Relaxed crystal structures

Ba4HfAs4 (P-43n), relaxed in r2SCAN:
{"group": "P-43n", "cell": {"a": 13.674}, "sites": [["Ba", "8e", 0.3499, 0.3499, 0.3499], ["Ba", "24i", 0.3502, 0.1377, 0.091], ["Hf", "2a", 0, 0, 0], ["Hf", "6c", 0.25, 0.5, 0], ["As", "8e", 0.1086, 0.1086, 0.1086], ["As", "24i", 0.1073, 0.3538, 0.3851]]}

Cs3AsTe3 (P213), relaxed in r2SCAN:
{"group": "P2_13", "cell": {"a": 11.293}, "sites": [["As", "4a", 0.271, 0.271, 0.271], ["Cs", "4a", 0.0654, 0.0654, 0.0654], ["Cs", "4a", 0.5676, 0.5676, 0.5676], ["Cs", "4a", 0.8245, 0.8245, 0.8245], ["Te", "12b", 0.0509, 0.2583, 0.3481]]}

Tl3Ti(AsO4)3 (P213), relaxed in r2SCAN:
{"group": "P2_13", "cell": {"a": 10.44}, "sites": [["Tl", "4a", 0.0802, 0.0802, 0.0802], ["Tl", "4a", 0.2924, 0.2924, 0.2924], ["Tl", "4a", 0.5795, 0.5795, 0.5795], ["Ti", "4a", 0.8569, 0.8569, 0.8569], ["As", "12b", 0.6156, 0.4486, 0.254], ["O", "12b", 0.6605, 0.5097, 0.3953], ["O", "12b", 0.7261, 0.4896, 0.1441], ["O", "12b", 0.5863, 0.289, 0.2509], ["O", "12b", 0.4749, 0.516, 0.2081]]}

Tl2GaTi(AsO4)3 (P213), relaxed in r2SCAN:
{"group": "P2_13", "cell": {"a": 10.176}, "sites": [["Tl", "4a", 0.0738, 0.0738, 0.0738], ["Tl", "4a", 0.2911, 0.2911, 0.2911], ["Ga", "4a", 0.5875, 0.5875, 0.5875], ["Ti", "4a", 0.8628, 0.8628, 0.8628], ["As", "12b", 0.6303, 0.4519, 0.2796], ["O", "12b", 0.6534, 0.4891, 0.4369], ["O", "12b", 0.7701, 0.4854, 0.1989], ["O", "12b", 0.5792, 0.2943, 0.263], ["O", "12b", 0.5141, 0.5451, 0.2028]]}

Tl2AlHf(AsO4)3 (P213), relaxed in r2SCAN:
{"group": "P2_13", "cell": {"a": 10.243}, "sites": [["Tl", "4a", 0.0717, 0.0717, 0.0717], ["Tl", "4a", 0.2917, 0.2917, 0.2917], ["Al", "4a", 0.5895, 0.5895, 0.5895], ["Hf", "4a", 0.8636, 0.8636, 0.8636], ["As", "12b", 0.6382, 0.4574, 0.2858], ["O", "12b", 0.6524, 0.4918, 0.4441], ["O", "12b", 0.7822, 0.4772, 0.211], ["O", "12b", 0.5767, 0.3051, 0.2678], ["O", "12b", 0.5333, 0.5565, 0.204]]}

TlTiO(AsO4) (Pna21), relaxed in r2SCAN:
{"group": "Pna2_1", "cell": {"a": 13.251, "b": 6.665, "c": 10.767}, "sites": [["Tl", "4a", 0.3821, 0.7876, 0.67], ["Tl", "4a", 0.1039, 0.702, 0.9285], ["Ti", "4a", 0.3704, 0.5081, -0.0046], ["Ti", "4a", 0.243, 0.2696, 0.7497], ["As", "4a", 0.4964, 0.3317, 0.7395], ["As", "4a", 0.1814, 0.5118, 0.4888], ["O", "4a", 0.4855, 0.5014, 0.8533], ["O", "4a", 0.5068, 0.4551, 0.6023], ["O", "4a", 0.3909, 0.1899, 0.7253], ["O", "4a", 0.5966, 0.1775, 0.7625], ["O", "4a", 0.221, 0.9552, 0.364], ["O", "4a", 0.215, 0.0647, 0.6149], ["O", "4a", 0.1121, 0.3091, 0.45], ["O", "4a", 0.1076, 0.7117, 0.5181], ["O", "4a", 0.2643, 0.5496, 0.3705], ["O", "4a", 0.2556, 0.4687, 0.614]]}

Tl2AlTi(AsO4)3 (P213), relaxed in r2SCAN:
{"group": "P2_13", "cell": {"a": 10.113}, "sites": [["Tl", "4a", 0.0694, 0.0694, 0.0694], ["Tl", "4a", 0.2893, 0.2893, 0.2893], ["Ti", "4a", 0.5871, 0.5871, 0.5871], ["Al", "4a", 0.8616, 0.8616, 0.8616], ["As", "12b", 0.6218, 0.4479, 0.2743], ["O", "12b", 0.6477, 0.495, 0.4323], ["O", "12b", 0.7683, 0.4769, 0.1985], ["O", "12b", 0.5745, 0.2891, 0.2663], ["O", "12b", 0.5149, 0.5445, 0.1944]]}

Tl2GaSn(AsO4)3 (P213), relaxed in r2SCAN:
{"group": "P2_13", "cell": {"a": 10.255}, "sites": [["Tl", "4a", 0.0716, 0.0716, 0.0716], ["Tl", "4a", 0.2884, 0.2884, 0.2884], ["Ga", "4a", 0.5887, 0.5887, 0.5887], ["Sn", "4a", 0.8581, 0.8581, 0.8581], ["As", "12b", 0.6328, 0.4583, 0.2811], ["O", "12b", 0.6517, 0.4876, 0.4395], ["O", "12b", 0.7774, 0.4826, 0.2087], ["O", "12b", 0.5733, 0.3041, 0.2619], ["O", "12b", 0.5307, 0.5583, 0.1971]]}

Tl2GaTi(AsO4)3 (Cc), relaxed in r2SCAN:
{"group": "Cc", "cell": {"a": 16.104, "b": 8.908, "c": 9.803, "beta": 126.84}, "sites": [["Tl", "4a", 0.25, 0.2196, 0.5], ["Tl", "4a", 0.4945, 0.8652, 0.2077], ["Ga", "4a", 0.1412, 0.279, 0.0581], ["Ti", "4a", 0.9092, 0.2497, 0.4767], ["As", "4a", 0.0142, 0.0089, 0.3054], ["As", "4a", 0.3762, 0.1145, 0.2706], ["As", "4a", 0.6654, 0.1027, 0.2705], ["O", "4a", 0.1643, 0.4197, 0.2258], ["O", "4a", 0.8736, 0.4319, 0.3228], ["O", "4a", 0.4296, 0.3959, 0.1339], ["O", "4a", 0.6144, 0.4163, 0.476], ["O", "4a", 0.2801, 0.2107, 0.2518], ["O", "4a", 0.765, 0.1936, 0.297], ["O", "4a", 0.3632, 0.1169, 0.0843], ["O", "4a", 0.6754, 0.0905, 0.4508], ["O", "4a", 0.49, 0.1886, 0.4328], ["O", "4a", 0.5534, 0.1865, 0.1146], ["O", "4a", 0.0717, 0.1202, 0.248], ["O", "4a", 0.9446, 0.1137, 0.3507]]}

Rb2GaTi(AsO4)3 (Cc), no spin, relaxed in r2SCAN:
{"group": "Cc", "cell": {"a": 16.176, "b": 8.927, "c": 9.731, "beta": 126.65}, "sites": [["Rb", "4a", 0.25, 0.2216, 0.5], ["Rb", "4a", 0.5033, 0.8782, 0.2418], ["Ga", "4a", 0.1309, 0.2768, 0.0502], ["Ti", "4a", 0.9025, 0.2517, 0.4674], ["As", "4a", 0.0066, 0.0106, 0.2921], ["As", "4a", 0.3693, 0.1155, 0.2635], ["As", "4a", 0.6591, 0.1055, 0.2591], ["O", "4a", 0.1628, 0.4235, 0.2199], ["O", "4a", 0.8651, 0.4316, 0.3099], ["O", "4a", 0.4227, 0.3898, 0.1254], ["O", "4a", 0.6037, 0.4172, 0.4662], ["O", "4a", 0.2729, 0.2119, 0.2386], ["O", "4a", 0.7578, 0.2003, 0.2894], ["O", "4a", 0.364, 0.1084, 0.0821], ["O", "4a", 0.6632, 0.0951, 0.4356], ["O", "4a", 0.4832, 0.1806, 0.4315], ["O", "4a", 0.5472, 0.184, 0.0959], ["O", "4a", 0.0616, 0.1159, 0.2294], ["O", "4a", 0.9343, 0.117, 0.3327]]}
